Relaxed structures: amorphous Si58Y37Al5 oxynitride with 15% N

A learned potential made each cell by melting and quenching, and DFT then relaxed it at 0 K.

A cell of the glass, with its volume free (Al2N9O51Si21Y13), relaxed in r2SCAN+rVV10:
96
Lattice="10.8541 0 0 0 10.8541 0 0 0 10.8541" pbc="T T T"
Y 1.912 3.259 0.092
O 7.161 8.34 0.082
N 3.778 1.622 0.485
N 0.996 5.512 0.537
Y 2.17 10.661 0.538
O 9.017 10.127 0.678
O 3.284 6.685 0.941
O 5.779 5.845 1.333
Si 10.265 2.353 1.45
Y 7.667 4.175 1.357
O 0.25 0.877 1.506
O 3.833 4.027 1.473
O 9.48 5.487 1.466
Si 4.543 2.495 1.667
O 6.138 2.551 1.729
O 0.944 9.009 1.69
Al 10.426 10.062 1.739
Si 4.248 5.573 1.759
Si 0.132 5.08 1.884
O 5.89 10.462 2.012
O 0.537 3.461 2.101
N 8.863 2.489 2.341
O 3.294 9.928 2.33
Y 7.727 0.564 2.353
Y 2.493 7.981 2.897
Si 4.789 9.912 2.98
O 3.838 2.1 3.085
O 9.463 10.032 3.212
O 3.957 5.883 3.329
O 7.288 4.861 3.404
O 0.549 5.731 3.354
O 4.884 8.377 3.468
Y 6.334 6.722 3.81
O 4.725 10.844 4.395
O 7.431 0.945 4.486
Si 4.405 1.609 4.521
Y 7.721 3.214 4.666
Si 10.162 9.838 4.689
O 0.626 10.796 4.748
O 10.647 8.238 4.777
O 1.537 3.779 4.939
Si 0.583 5.057 4.857
O 5.439 2.78 4.966
O 2.345 8.45 5.132
Y 3.824 4.387 5.173
O 3.145 1.617 5.528
O 9.976 4.653 5.507
O 7.73 7.058 5.576
O 5.532 5.794 5.687
Y 0.724 1.806 5.805
O 9.318 1.949 5.814
O 1.235 6.22 5.784
Si 0.999 7.822 5.783
Si 8.271 0.651 5.873
N 9.057 10.036 5.94
Y 3.195 10.272 6.143
Si 6.857 6.091 6.596
N 7.686 4.569 6.956
O 7.204 0.839 7.105
Si 9.378 4.845 7.054
O 3.508 4.437 7.164
O 1.618 0.486 7.334
O 0.461 8.32 7.258
Y 8.725 8.285 7.34
O 4.939 9.832 7.381
O 9.716 6.279 7.687
O 6.818 7.02 7.933
O 2.761 8.805 7.932
O 10.083 3.85 8.177
O 10.324 1.262 8.435
Si 3.991 4.101 8.634
Si 7.299 0.864 8.728
Al 7.221 4.009 8.74
Si 1.312 8.577 8.671
Si 4.187 9.268 8.67
Si 0.884 0.497 8.786
O 3.954 2.449 8.787
O 5.554 4.509 8.959
O 7.996 10.244 9.099
N 7.986 2.369 9.162
Si 9.676 2.56 9.215
O 1.464 7.203 9.55
O 5.916 0.892 9.561
O 4.527 8.079 9.642
O 9.34 8.105 9.601
N 0.83 9.867 9.571
O 3.696 10.585 9.583
Si 4.362 1.243 9.804
O 1.633 1.445 9.848
N 2.999 4.858 9.757
O 7.881 5.108 10.01
Y 9.938 5.971 10.02
Y 6.102 6.729 10.041
Si 8.371 9.195 10.357
Si 2.272 6.133 10.518
N 10.298 2.98 10.704

A cell of the glass, with its volume free (Al2N10O53Si22Y14), relaxed in r2SCAN+rVV10:
101
Lattice="10.9327 0 0 0 10.9327 0 0 0 10.9327" pbc="T T T"
O 5.39 0.935 0.033
O 0.367 10.723 0.059
Al 0.73 1.518 0.222
Si 3.227 3.094 0.287
O 7.123 3.875 0.421
O 1.46 6.518 0.477
O 1.782 3.974 0.592
O 9.784 1.881 0.847
Si 2.953 6.968 0.865
O 6.143 6.865 1.197
O 5.622 9.545 1.313
O 3.033 8.437 1.484
Si 5.255 0.195 1.554
Y 5.594 4.632 1.661
O 8.469 10.115 1.744
O 3.844 2.976 1.753
Y 1.521 10.03 1.889
O 3.66 5.997 1.959
Y 8.753 7.904 2.029
O 0.851 1.487 2.143
O 3.853 0.21 2.379
O 6.53 0.883 2.398
Si 10.245 2.04 2.399
O 10.817 8.473 2.466
O 10.168 3.637 2.74
Y 5.012 7.949 2.834
Si 7.938 0.213 2.889
Y 2.536 4.279 3.032
O 9.157 1.235 3.29
O 9.167 6.076 3.624
O 0.739 5.541 3.662
O 7.143 7.541 3.665
O 4.579 4.09 3.824
Si 10.254 4.802 3.91
O 6.93 4.86 3.989
O 1.861 9.675 3.982
Y 0.989 7.717 4.174
O 7.646 10.373 4.292
Si 7.711 6.269 4.513
O 3.146 7.024 4.487
O 5.119 9.439 4.511
O 1.971 3.099 4.607
Y 3.36 0.017 4.769
Si 5.65 4.397 4.935
Si 6.357 10.16 5.248
O 9.877 4.26 5.346
O 5.559 0.652 5.628
O 1.01 0.957 5.579
O 5.22 5.812 5.663
Si 1.878 2.288 5.945
Si 3.746 6.524 5.898
O 5.927 3.28 6.082
N 7.681 6.335 6.178
O 0.081 8.242 6.197
O 2.877 5.23 6.432
O 3.307 1.686 6.476
O 6.879 9.537 6.625
Si 6.03 1.78 6.737
O 7.631 1.389 6.788
Y 0.227 10.418 6.842
O 2.709 9.983 6.853
N 4.231 7.664 7.029
O 0.531 5.854 7.139
Y 9.235 5.178 7.165
N 1.227 3.215 7.299
Al 6.135 6.764 7.28
Si 1.771 4.815 7.521
O 10.035 1.503 7.589
Si 0.343 7.428 7.582
Si 3.187 8.721 7.797
Si 8.511 1.844 8.063
Si 7.546 9.42 8.116
O 8.439 3.463 8.19
O 9.126 9.917 8.181
Si 0.471 2.084 8.306
O 1.653 8.088 8.257
O 1.261 0.682 8.387
N 5.525 1.691 8.374
N 5.3 5.644 8.501
O 9.926 7.256 8.453
N 7.216 7.791 8.535
Y 3.427 0.65 8.583
N 2.255 5.193 9.095
O 3.849 9.442 9.11
Y 6.332 3.923 9.288
Si 8.533 7.136 9.396
N 6.735 10.13 9.427
Si 3.963 5.451 9.459
O 8.194 5.565 9.453
Si 6.416 0.82 9.632
N 8.026 1.479 9.657
O 0.108 2.536 9.785
O 10.62 5.112 10.185
N 4.334 4.094 10.434
O 3.819 6.863 10.4
Y 5.664 8.283 10.359
Si 1.22 5.178 10.497
Y 9.16 10.488 10.533
O 2.543 1.726 10.592
Y 9.104 3.64 10.59
O 8.795 8.05 10.733

A cell of the glass, with its volume free (AlN9O53Si22Y14), relaxed in r2SCAN+rVV10:
99
Lattice="10.8802 0 0 0 10.8802 0 0 0 10.8802" pbc="T T T"
O 1.26 1.394 0.147
Y 5.871 6.012 0.122
Si 10.627 8.182 0.171
Si 7.651 2.546 0.304
O 0.957 9.296 0.282
O 0.503 6.744 0.465
O 3.09 6.084 0.576
O 1.883 3.802 0.665
O 7.807 6.598 0.925
N 3.436 9.986 0.89
O 6.021 10.31 1.002
O 7.297 3.933 1.131
O 8.563 1.586 1.221
Si 2.047 2.242 1.251
O 5.195 7.839 1.347
Y 8.108 10.292 1.339
O 3.736 2.244 1.374
O 9.642 8.506 1.448
Si 1.829 6.586 1.465
Si 2.052 9.432 1.548
Si 4.823 9.424 1.679
O 10.145 3.981 1.913
O 5.276 5.241 2.129
Si 8.603 7.338 2.085
O 2.157 7.945 2.218
Si 6.505 4.249 2.577
O 1.304 5.572 2.574
O 1.312 10.263 2.704
N 1.467 2.15 2.808
Si 10.661 5.15 2.902
O 7.612 8.356 2.884
O 9.63 6.422 2.982
Y 9.824 1.948 3.182
O 5.98 2.908 3.237
O 8.576 0.172 3.331
N 4.933 9.46 3.438
Y 5.663 7.132 3.474
Si 1.59 0.696 3.609
O 7.283 5.273 3.584
Y 3.896 2.829 3.818
O 3.173 0.64 4.171
O 10.764 4.708 4.475
O 2.642 4.302 4.625
Y 7.347 9.948 4.586
O 0.391 0.632 4.666
Si 3.97 10.112 4.666
O 8.835 2.96 4.876
Si 1.253 4.413 5.415
Y 8.375 5.226 5.433
O 9.54 9.209 5.407
O 4.714 7.215 5.503
O 2.791 9.38 5.507
N 7.276 7.732 5.566
O 7.179 1.188 5.783
O 5.13 10.671 5.76
O 4.846 2.523 5.898
O 0.849 2.913 6.034
Si 8.421 2.185 6.215
Si 8.718 8.169 6.338
Y 0.617 10.015 6.278
Si 5.635 1.22 6.41
O 6.403 5.401 6.51
Si 6.021 7.012 6.503
O 9.489 6.775 6.645
N 1.29 5.491 6.698
O 9.421 1.273 7.045
O 8.042 3.5 7.206
Y 3.458 8.038 7.291
Si 1.399 2.323 7.441
O 1.691 0.742 7.482
O 8.424 9.128 7.642
O 2.724 3.276 7.74
Y 5.185 3.947 7.783
O 3.803 5.644 7.815
O 1.283 8.524 7.772
Si 2.35 4.925 7.853
O 5.653 7.661 7.926
O 5.842 1.334 7.988
Y 0.083 6.7 8.262
O 0.295 2.567 8.657
O 3.836 9.63 8.738
Al 9.755 1.486 8.754
Si 8.235 4.082 8.795
O 9.531 5.028 8.968
Si 9.051 9.51 9.094
O 10.207 10.713 9.072
O 6.82 4.706 9.215
N 1.652 5.138 9.384
Y 5.545 10.617 9.58
Y 2.155 10.686 9.593
N 9.795 8.13 9.659
N 8.645 2.699 9.762
O 3.891 1.267 9.862
O 7.831 10.168 9.948
N 4.333 4.019 10.214
Y 10.77 3.905 10.474
Si 2.833 4.729 10.536
O 6.14 1.981 10.82
Si 4.533 2.423 10.781

A cell of the glass, with its volume free (Al2N9O51Si21Y13), relaxed in r2SCAN+rVV10:
96
Lattice="10.9927 0 0 0 10.9927 0 0 0 10.9927" pbc="T T T"
Si 4.518 4.087 0.324
Y 7.99 4.157 0.32
Si 0.094 9.93 0.274
Si 10.332 1.959 0.395
Si 2.704 8.378 0.543
O 6.01 3.536 0.64
O 10.705 0.429 0.908
O 9.833 9.057 0.867
O 4.249 8.742 1.014
O 1.461 9.386 0.953
O 3.023 0.675 1.29
O 2.356 6.952 1.293
O 9.748 2.915 1.626
O 8.785 5.917 1.571
O 3.863 4.762 1.681
O 7.555 0.594 1.838
O 7.346 8.045 2.065
Si 3.15 6.036 2.374
O 5.058 10.884 2.638
Si 3.442 0.373 2.804
Si 8.263 6.871 2.76
Y 9.213 9.929 2.795
Y 5.393 8.625 3.021
Si 6.561 0.42 3.108
Si 9.887 2.927 3.27
O 4.201 6.882 3.287
O 2.801 9.946 3.36
O 2.112 5.535 3.528
O 9.503 7.611 3.518
O 0.07 3.986 3.638
O 10.002 1.362 3.667
O 7.312 6.069 3.838
N 3.33 1.673 3.884
O 0.11 9.952 3.883
O 7.191 10.117 3.863
N 8.462 3.527 3.993
N 6.154 1.747 4.095
Y 0.03 6.167 4.432
Si 1.589 9.497 4.397
Y 2.133 3.56 4.525
O 1.582 7.895 4.62
Si 4.642 1.481 4.934
Si 7.376 2.586 4.907
Si 7.97 4.96 4.855
O 4.06 4.705 5.385
Y 3.32 6.782 5.44
Y 10.825 0.519 5.501
O 4.963 8.414 5.457
O 4.628 10.961 5.476
N 6.788 4.018 5.728
O 8.094 1.43 5.83
O 0.696 2.527 5.804
O 9.096 5.681 5.752
O 1.737 10.36 5.767
O 1.315 5.297 6.094
O 4.696 2.421 6.281
Si 5.179 3.988 6.295
Si 5.145 9.74 6.384
O 9.268 10.352 6.702
O 6.674 10.16 6.844
Si 7.898 0.205 6.892
Si 0.536 2.459 7.422
O 1.207 8.389 7.527
O 0.645 0.87 7.695
Si 1.623 5.108 7.716
O 9.949 2.752 7.768
O 5.314 4.619 7.795
N 3.078 6.093 7.848
O 4.285 9.701 7.755
Y 10.166 8.801 7.98
Y 2.137 10.308 8.131
N 1.667 3.464 8.171
Y 7.553 5.787 8.174
O 7.844 1.04 8.319
O 5.56 7.052 8.544
Si 4.522 5.801 8.669
O 0.698 6.022 8.717
Al 1.928 7.32 8.722
O 8.82 7.453 8.721
Si 8.746 2.416 8.795
O 7.858 3.744 8.884
O 2.486 0.875 9.707
O 0.062 9.853 9.654
Al 2.017 2.676 9.803
Y 5.023 8.944 9.762
N 2.788 8.393 9.856
O 4.41 5.312 10.206
O 7.356 5.889 10.277
O 7.108 9.429 10.328
N 8.97 1.981 10.401
O 4.985 0.301 10.457
Y 7.139 0.514 10.679
N 3.595 2.828 10.716
Si 3.653 1.142 10.846
O 0.593 2.704 10.763
Y 8.304 7.686 10.881

A cell of the glass, with its volume free (Al2N9O54Si21Y15), relaxed in r2SCAN+rVV10:
101
Lattice="10.9461 0 0 0 10.9461 0 0 0 10.9461" pbc="T T T"
O 9.163 5.78 0.061
O 1.601 3.047 0.251
O 2.61 7.162 0.343
O 2.71 10.382 0.307
N 6.924 1.133 0.533
O 6.584 3.966 0.514
Si 7.621 2.674 0.579
O 4.045 3.557 0.817
O 6.414 9.491 0.929
Y 4.164 8.814 1.042
Y 2.923 1.709 1.265
Y 0.587 9.802 1.262
O 0.071 7.54 1.382
Y 8.765 7.553 1.438
Si 5.32 4.174 1.515
Si 6.336 0.055 1.63
O 4.967 5.835 1.604
Si 1.575 7.011 1.576
O 9.357 9.8 1.847
O 1.629 5.425 2.007
O 8.352 3.157 2.106
O 4.783 0.09 2.178
O 1.493 0.438 2.456
O 2.235 8.164 2.55
O 10.849 3.592 2.658
Si 5.484 6.7 2.921
O 9.692 1.159 3.048
O 5.557 3.532 2.959
Si 1.402 4.166 3.041
N 7.155 6.592 2.955
O 4.882 8.186 2.987
O 2.546 3.054 3.081
Si 8.88 10.693 3.116
O 7.236 10.917 3.065
Si 9.518 2.76 3.197
O 9.251 7.696 3.667
Al 1.67 0.06 4.134
Y 7.063 4.363 4.17
O 4.944 5.87 4.243
Al 2.189 8.386 4.325
Si 7.773 7.358 4.383
O 0.683 9.479 4.398
O 3.072 9.933 4.409
Y 5.217 10.209 4.402
O 0.554 7.157 4.501
O 9.299 9.994 4.506
O 1.517 4.73 4.588
Si 10.313 8.465 4.713
N 9.033 3.258 4.754
N 6.957 8.655 5.08
Y 3.256 2.906 5.248
O 1.713 1.357 5.261
O 5.009 1.457 5.259
O 7.93 6.059 5.383
Si 1.332 6.108 5.515
N 2.783 7.092 5.583
Si 4.259 6.217 5.701
O 7.52 1.218 6.04
Si 8.917 2.182 6.051
O 10.049 1.089 6.232
O 6.374 3.588 6.178
O 9.737 8.107 6.169
Si 6.09 1.99 6.345
O 3.916 4.77 6.351
Si 6.177 8.465 6.562
O 4.904 9.514 6.553
N 5.362 6.971 6.751
Y 8.871 10.085 6.75
Y 9.175 5.336 6.905
N 0.528 5.629 6.891
Y 1.045 1.034 7.358
O 2.986 2.18 7.438
O 8.817 3.011 7.507
O 10.887 10.007 7.612
O 7.136 9.001 7.797
O 5.574 1.706 7.876
Y 3.657 8.158 7.984
Y 5.582 5.151 8.097
Si 0.56 6.349 8.403
O 1.36 7.785 8.445
Si 4.148 2.222 8.546
N 2.318 10.199 8.514
O 7.683 5.709 8.629
O 8.498 0.524 8.701
O 9.914 6.706 8.655
Si 0.845 9.37 8.769
Si 9.178 2.003 8.931
O 10.811 2.128 8.899
O 4.319 3.696 9.118
O 4.167 6.402 9.173
O 0.987 5.341 9.59
Si 8.613 6.54 9.68
O 4.649 9.557 9.724
O 3.834 1.203 9.805
Y 7.083 10.043 9.796
Si 3.348 10.583 9.751
O 8.068 7.968 10.243
O 0.135 9.479 10.185
N 8.762 2.827 10.317
Y 3.021 5.007 10.472
Y 10.688 3.871 10.783

A cell of the glass, with its volume free (Al2N9O51Si21Y13), relaxed in r2SCAN+rVV10:
96
Lattice="10.804 0 0 0 10.804 0 0 0 10.804" pbc="T T T"
O 0.232 2.476 0.242
O 6.535 2.907 0.156
N 6.79 7.837 0.179
Y 2.017 10.29 0.187
Y 5.256 1.152 0.32
Si 9.513 1.883 0.502
O 7.555 5.199 0.534
Y 8.946 9.241 0.677
Si 5.535 8.836 0.787
O 1.781 7.101 1.132
Si 7.55 6.723 1.191
O 8.831 3.092 1.341
Si 7.335 3.733 1.291
O 9.575 0.543 1.401
O 9.109 7.159 1.441
N 6.407 10.148 1.516
O 4.064 2.476 1.707
O 0.251 9.1 1.779
O 4.692 7.952 1.904
O 2.039 0.333 2.1
O 4.036 5.223 2.235
Si 1.086 7.831 2.382
Si 3.705 3.742 2.655
O 7.108 6.587 2.741
O 6.844 3.87 2.788
O 2.134 3.324 3.057
Y 0.074 0.124 3.195
O 2.384 8.432 3.166
Si 6.12 10.455 3.153
O 5.794 1.226 3.33
Si 3.972 8.385 3.278
Y 3.478 1.145 3.429
Y 9.225 5.796 3.457
O 0.28 6.984 3.479
O 4.522 9.917 3.538
Y 5.529 5.627 3.749
O 4.528 3.469 4.111
N 10.313 3.957 4.217
O 7.067 9.927 4.298
Si 1.16 3.539 4.372
O 4.486 7.464 4.494
O 9.701 9.727 4.558
O 8.699 1.588 4.686
Y 6.561 2.672 4.81
N 0.708 1.85 4.858
O 1.359 10.07 4.983
O 7.271 4.806 5.107
Si 9.898 2.634 5.247
Al 8.363 10.57 5.253
O 2.049 4.366 5.414
O 8.992 6.77 5.381
Y 0.196 8.157 5.547
O 3.101 0.917 5.631
Si 1.46 0.63 5.829
Si 7.793 5.955 6.167
O 2.162 7.24 6.224
O 5.534 0.735 6.271
O 6.479 6.861 6.528
Al 1.991 5.548 6.667
Y 4.278 7.625 6.677
Si 4.051 0.756 6.939
N 9.758 2.941 6.9
N 8.112 0.017 7.036
O 1.112 0.647 7.362
O 6.841 2.494 7.355
O 0.407 5.416 7.386
Si 6.737 0.844 7.511
O 10.575 8.933 7.499
Si 9.906 4.49 7.601
N 8.41 5.369 7.644
O 3.598 5.502 7.56
O 3.712 2.097 7.742
O 3.77 10.133 7.723
Y 9.919 0.732 8.13
O 5.464 8.434 8.381
Y 7.217 7.184 8.774
O 1.503 3.067 8.89
N 5.932 0.396 8.955
Y 7.457 3.662 9.007
Si 10.635 8.553 9.035
Si 4.919 9.844 8.979
Si 3.002 2.492 9.131
Si 4.216 5.227 9.072
O 5.819 5.386 9.058
O 9.899 4.09 9.267
O 1.081 7.577 9.505
O 9.174 8.064 9.556
O 3.895 3.741 9.66
O 8.816 1.63 9.863
O 0.012 9.984 9.885
Si 0.495 3.695 9.997
O 3.366 6.308 9.972
O 3.065 1.253 10.151
Si 1.833 6.481 10.466
O 1.118 5.038 10.609
N 4.337 9.609 10.575
